Relaxed crystal structures

Zr6ZnBi2 (P-62m), relaxed in r2SCAN:
{"group": "P-62m", "cell": {"a": 7.781, "c": 3.906}, "sites": [["Zr", "3f", 0.3969, 0, 0], ["Zr", "3g", 0.7614, 0, 0.5], ["Zn", "1a", 0, 0, 0], ["Bi", "2d", "1/3", "2/3", 0.5]]}

Zr6OsBi2 (P-62m), relaxed in r2SCAN:
{"group": "P-62m", "cell": {"a": 7.987, "c": 3.699}, "sites": [["Zr", "3f", 0.3937, 0, 0], ["Zr", "3g", 0.7563, 0, 0.5], ["Os", "1a", 0, 0, 0], ["Bi", "2d", "1/3", "2/3", 0.5]]}

Zr6OsSb2 (P-62m), relaxed in r2SCAN:
{"group": "P-62m", "cell": {"a": 7.874, "c": 3.67}, "sites": [["Zr", "3f", 0.4021, 0, 0], ["Zr", "3g", 0.7523, 0, 0.5], ["Os", "1a", 0, 0, 0], ["Sb", "2d", "1/3", "2/3", 0.5]]}

Hf3Zr3RuBi2 (P-62m), relaxed in r2SCAN:
{"group": "P-62m", "cell": {"a": 7.937, "c": 3.665}, "sites": [["Zr", "3f", 0.396, 0, 0], ["Hf", "3g", 0.7592, 0, 0.5], ["Ru", "1a", 0, 0, 0], ["Bi", "2d", "1/3", "2/3", 0.5]]}

Zr6RuSb2 (I4/mmm), relaxed in r2SCAN:
{"group": "I4/mmm", "cell": {"a": 4.308, "c": 22.102}, "sites": [["Zr", "8g", 0, 0.5, 0.0762], ["Zr", "4e", 0, 0, 0.3088], ["Ru", "2a", 0, 0, 0], ["Sb", "4e", 0, 0, 0.1764]]}

Zr6RuSb2 (P-6), relaxed in r2SCAN:
{"group": "P-6", "cell": {"a": 7.603, "c": 3.973}, "sites": [["Zr", "3j", 0.3972, 0.9782, 0], ["Zr", "3k", 0.7189, -0.0209, 0.5], ["Sb", "1a", 0, 0, 0], ["Ru", "1d", "1/3", "2/3", 0.5], ["Sb", "1f", "2/3", "1/3", 0.5]]}
